Relaxed structures: Fm-3m CoSi2(111) on Pm-3m TlBr(110)

11 cells of CoSi2(111) on 6 of TlBr(110), with [2-31] along [1-12]; the film is strained by +2.6% and −3.8% in the plane and +0.9% along its normal. The learned potential PET-MAD placed the film on the substrate, for up to three pairs of terminations. DFT then relaxed up to 6 Å on each side of the interface, with the rest of the substrate held and the rest of the film rigid, and the same atoms of each slab alone.

The interface (42 Br, 44 Co, 88 Si and 42 Tl atoms), relaxed in r2SCAN+rVV10:
216
Lattice="7.9045 5.5893 0 -7.9045 11.1787 0 0 0 44.8" pbc="T T F"
Tl -0.016 5.584 7.248
Tl 3.936 5.584 7.248
Tl 7.888 5.584 7.248
Tl -3.969 11.173 7.248
Tl -0.016 11.173 7.248
Tl 3.936 11.173 7.248
Br 1.959 2.802 7.253
Br -1.994 8.392 7.253
Br 1.959 8.392 7.253
Br 5.911 8.392 7.253
Br -1.994 13.981 7.253
Br 1.959 13.981 7.253
Tl -0.005 2.797 9.999
Tl 3.947 2.797 9.999
Br -1.987 5.594 9.99
Br 1.966 5.594 9.99
Br 5.918 5.594 9.99
Tl -3.958 8.387 9.999
Tl -0.005 8.387 9.999
Tl 3.947 8.387 9.999
Br -5.939 11.183 9.99
Br -1.987 11.183 9.99
Br 1.966 11.183 9.99
Tl -0.005 13.976 9.999
Tl 0 0 12.871
Br -1.976 2.795 12.871
Br 1.976 2.795 12.871
Tl -3.952 5.589 12.871
Tl 0 5.589 12.871
Tl 3.952 5.589 12.871
Br -5.928 8.384 12.871
Br -1.976 8.384 12.871
Br 1.976 8.384 12.871
Tl -3.952 11.179 12.871
Tl 0 11.179 12.871
Br -1.976 13.973 12.871
Tl 0 2.795 15.665
Tl 3.952 2.795 15.665
Br -1.976 5.589 15.665
Br 1.976 5.589 15.665
Br 5.928 5.589 15.665
Tl -3.952 8.384 15.665
Tl 0 8.384 15.665
Tl 3.952 8.384 15.665
Br -5.928 11.179 15.665
Br -1.976 11.179 15.665
Br 1.976 11.179 15.665
Tl 0 13.973 15.665
Tl 0 0 18.46
Br -1.976 2.795 18.46
Br 1.976 2.795 18.46
Tl -3.952 5.589 18.46
Tl 0 5.589 18.46
Tl 3.952 5.589 18.46
Br -5.928 8.384 18.46
Br -1.976 8.384 18.46
Br 1.976 8.384 18.46
Tl -3.952 11.179 18.46
Tl 0 11.179 18.46
Br -1.976 13.973 18.46
Br 2.031 5.683 21.239
Tl -0.078 8.35 21.212
Tl 3.988 8.369 21.224
Br -5.92 11.189 21.238
Br -1.989 11.154 21.2
Tl 0.073 2.78 21.259
Br -1.972 5.549 21.265
Tl -3.979 8.453 21.252
Br 1.98 11.059 21.305
Tl -3.942 13.944 21.263
Tl -0.018 14.044 21.263
Br 5.999 5.669 21.389
Br 1.901 2.845 23.89
Br -1.883 8.421 23.933
Br 1.924 13.947 23.898
Tl -3.903 5.884 24.007
Tl -0.054 11.234 23.984
Br -2.027 13.813 23.958
Tl 0.139 5.638 24.111
Tl 4.02 5.36 24.151
Tl -4.094 11.174 24.233
Br -1.893 3.093 24.423
Br 2.264 8.338 24.468
Tl -0.035 16.669 24.451
Si -1.524 3.524 26.832
Si 2.12 4.598 26.947
Si 2.791 8.155 26.867
Si 1.463 1.088 26.986
Si 5.748 5.66 26.964
Si -0.786 7.127 27.019
Si -3.593 9.665 27.016
Si -0.044 10.697 27.017
Si 3.555 11.682 27.031
Si -2.847 13.271 26.974
Si 0.742 14.248 26.986
Co -0.028 5.062 27.559
Co 3.6 6.148 27.599
Co -5.713 10.221 27.64
Co -2.153 11.236 27.65
Co -1.364 14.818 27.65
Co -0.651 1.578 27.683
Co 2.961 2.614 27.675
Co -2.884 7.632 27.693
Co 0.688 8.652 27.683
Co 4.295 9.629 27.671
Co 1.442 12.215 27.675
Si 0.83 3.092 28.428
Si 4.426 4.14 28.43
Si -2.131 5.584 28.414
Si 1.472 6.623 28.384
Si 5.128 7.64 28.416
Si -4.998 8.174 28.429
Si -1.423 9.191 28.435
Si 2.184 10.171 28.423
Si -4.243 11.75 28.446
Si -0.667 12.763 28.428
Si 0.108 16.327 28.46
Si -0.005 5.103 29.878
Si 3.596 6.14 29.895
Si 4.323 9.659 29.944
Si -5.71 10.197 29.939
Si -2.138 11.218 29.941
Si -1.392 14.779 29.94
Si -0.681 1.569 29.953
Si 2.923 2.59 29.952
Si -2.857 7.639 29.961
Si 0.726 8.653 29.951
Si 1.454 12.217 29.952
Co 0.805 3.121 30.725
Co 4.401 4.139 30.725
Co -2.091 5.606 30.721
Co 1.492 6.623 30.702
Co 5.104 7.645 30.724
Co -4.969 8.159 30.73
Co -1.38 9.181 30.729
Co 2.217 10.178 30.726
Co -4.244 11.736 30.74
Co -0.656 12.741 30.732
Co 0.087 16.309 30.742
Si -1.308 3.599 31.503
Si 2.302 4.633 31.51
Si 5.896 5.642 31.517
Si -4.199 6.13 31.504
Si -0.608 7.149 31.502
Si 2.991 8.155 31.505
Si -3.483 9.703 31.504
Si 0.113 10.714 31.507
Si -6.345 12.263 31.506
Si -2.758 13.276 31.499
Si 0.836 14.276 31.501
Si 0.826 3.073 33.021
Si 4.419 4.089 33.021
Si -2.048 5.614 33.021
Si 1.545 6.63 33.021
Si 5.138 7.646 33.021
Si -4.923 8.154 33.021
Si -1.33 9.171 33.021
Si 2.263 10.187 33.021
Si -4.204 11.711 33.021
Si -0.611 12.727 33.021
Si 0.107 16.284 33.021
Co -1.277 3.589 33.814
Co 2.316 4.606 33.814
Co 5.909 5.622 33.814
Co -4.151 6.13 33.814
Co -0.558 7.146 33.814
Co 3.035 8.162 33.814
Co -3.433 9.687 33.814
Co 0.16 10.703 33.814
Co -6.307 12.227 33.814
Co -2.714 13.244 33.814
Co 0.879 14.26 33.814
Si -0.512 1.565 34.612
Si 3.081 2.581 34.612
Si 0.207 5.122 34.612
Si 3.8 6.138 34.612
Si -2.667 7.662 34.612
Si 0.926 8.678 34.612
Si 4.519 9.695 34.612
Si -5.542 10.203 34.612
Si -1.949 11.219 34.612
Si 1.644 12.235 34.612
Si -1.23 14.776 34.612
Si -1.285 3.591 36.109
Si 2.308 4.607 36.109
Si 5.901 5.623 36.109
Si -4.159 6.131 36.109
Si -0.566 7.147 36.109
Si 3.027 8.164 36.109
Si -3.441 9.688 36.109
Si 0.152 10.704 36.109
Si -6.315 12.229 36.109
Si -2.722 13.245 36.109
Si 0.871 14.261 36.109
Co -0.531 1.563 36.911
Co 3.062 2.58 36.911
Co 0.188 5.12 36.911
Co 3.781 6.137 36.911
Co -2.687 7.661 36.911
Co 0.906 8.677 36.911
Co 4.499 9.694 36.911
Co -5.561 10.202 36.911
Co -1.968 11.218 36.911
Co 1.625 12.234 36.911
Co -1.249 14.775 36.911
Si 0.946 3.095 37.547
Si 4.539 4.112 37.547
Si -1.928 5.636 37.547
Si 1.665 6.652 37.547
Si 5.258 7.668 37.547
Si -4.802 8.177 37.547
Si -1.209 9.193 37.547
Si 2.384 10.209 37.547
Si -4.084 11.733 37.547
Si -0.491 12.75 37.547
Si 0.228 16.307 37.547

The strained slab of Fm-3m CoSi2(111) alone (44 Co and 88 Si atoms), relaxed in r2SCAN+rVV10:
132
Lattice="7.9045 5.5893 0 -7.9045 11.1787 0 0 0 24" pbc="T T F"
Si 1.399 1.065 6.68
Si -1.475 3.606 6.68
Si 2.118 4.622 6.68
Si 5.711 5.638 6.68
Si -0.757 7.163 6.68
Si 2.837 8.179 6.68
Si -3.631 9.703 6.68
Si -0.038 10.72 6.68
Si 3.555 11.736 6.68
Si -2.912 13.26 6.68
Si 0.681 14.277 6.68
Co -0.713 1.58 7.369
Co 2.88 2.596 7.369
Co 0.006 5.137 7.369
Co 3.599 6.153 7.369
Co -2.868 7.677 7.369
Co 0.725 8.694 7.369
Co 4.318 9.71 7.369
Co -5.743 10.218 7.369
Co -2.15 11.234 7.369
Co 1.443 12.25 7.369
Co -1.431 14.791 7.369
Si 0.769 3.109 8.159
Si 4.362 4.125 8.159
Si -2.106 5.649 8.159
Si 1.487 6.666 8.159
Si 5.08 7.682 8.159
Si -4.98 8.19 8.159
Si -1.387 9.206 8.159
Si 2.206 10.223 8.159
Si -4.262 11.747 8.159
Si -0.668 12.763 8.159
Si 0.05 16.32 8.159
Si -0.714 1.574 9.655
Si 2.879 2.591 9.655
Si 0.005 5.131 9.655
Si 3.598 6.147 9.655
Si -2.869 7.672 9.655
Si 0.723 8.688 9.655
Si 4.316 9.704 9.655
Si -5.744 10.213 9.655
Si -2.151 11.229 9.655
Si 1.442 12.245 9.655
Si -1.432 14.786 9.655
Co 0.77 3.107 10.459
Co 4.363 4.123 10.459
Co -2.105 5.647 10.459
Co 1.488 6.663 10.459
Co 5.081 7.68 10.459
Co -4.979 8.188 10.459
Co -1.386 9.204 10.459
Co 2.207 10.22 10.459
Co -4.26 11.745 10.459
Co -0.667 12.761 10.459
Co 0.051 16.318 10.459
Si -1.335 3.626 11.234
Si 2.258 4.642 11.234
Si 5.851 5.658 11.234
Si -4.209 6.167 11.234
Si -0.616 7.183 11.234
Si 2.977 8.199 11.234
Si -3.491 9.723 11.234
Si 0.102 10.74 11.234
Si -6.365 12.264 11.234
Si -2.772 13.28 11.234
Si 0.821 14.296 11.234
Si 0.803 3.099 12.751
Si 4.396 4.116 12.751
Si -2.071 5.64 12.751
Si 1.522 6.656 12.751
Si 5.115 7.672 12.751
Si -4.946 8.181 12.751
Si -1.353 9.197 12.751
Si 2.24 10.213 12.751
Si -4.227 11.738 12.751
Si -0.634 12.754 12.751
Si 0.085 16.311 12.751
Co -1.3 3.616 13.544
Co 2.293 4.632 13.544
Co 5.886 5.648 13.544
Co -4.174 6.156 13.544
Co -0.581 7.173 13.544
Co 3.012 8.189 13.544
Co -3.455 9.713 13.544
Co 0.138 10.729 13.544
Co -6.33 12.254 13.544
Co -2.737 13.27 13.544
Co 0.856 14.286 13.544
Si -0.534 1.591 14.342
Si 3.059 2.607 14.342
Si 0.184 5.148 14.342
Si 3.777 6.164 14.342
Si -2.69 7.689 14.342
Si 0.903 8.705 14.342
Si 4.496 9.721 14.342
Si -5.564 10.229 14.342
Si -1.971 11.245 14.342
Si 1.621 12.262 14.342
Si -1.253 14.802 14.342
Si -1.308 3.617 15.84
Si 2.285 4.633 15.84
Si 5.878 5.649 15.84
Si -4.182 6.158 15.84
Si -0.589 7.174 15.84
Si 3.004 8.19 15.84
Si -3.463 9.714 15.84
Si 0.13 10.731 15.84
Si -6.338 12.255 15.84
Si -2.745 13.271 15.84
Si 0.848 14.287 15.84
Co -0.553 1.59 16.641
Co 3.039 2.606 16.641
Co 0.165 5.147 16.641
Co 3.758 6.163 16.641
Co -2.709 7.687 16.641
Co 0.884 8.704 16.641
Co 4.477 9.72 16.641
Co -5.584 10.228 16.641
Co -1.991 11.244 16.641
Co 1.602 12.261 16.641
Co -1.272 14.801 16.641
Si 0.924 3.122 17.277
Si 4.517 4.138 17.277
Si -1.951 5.663 17.277
Si 1.642 6.679 17.277
Si 5.235 7.695 17.277
Si -4.825 8.203 17.277
Si -1.232 9.219 17.277
Si 2.361 10.236 17.277
Si -4.107 11.76 17.277
Si -0.514 12.776 17.277
Si 0.205 16.333 17.277
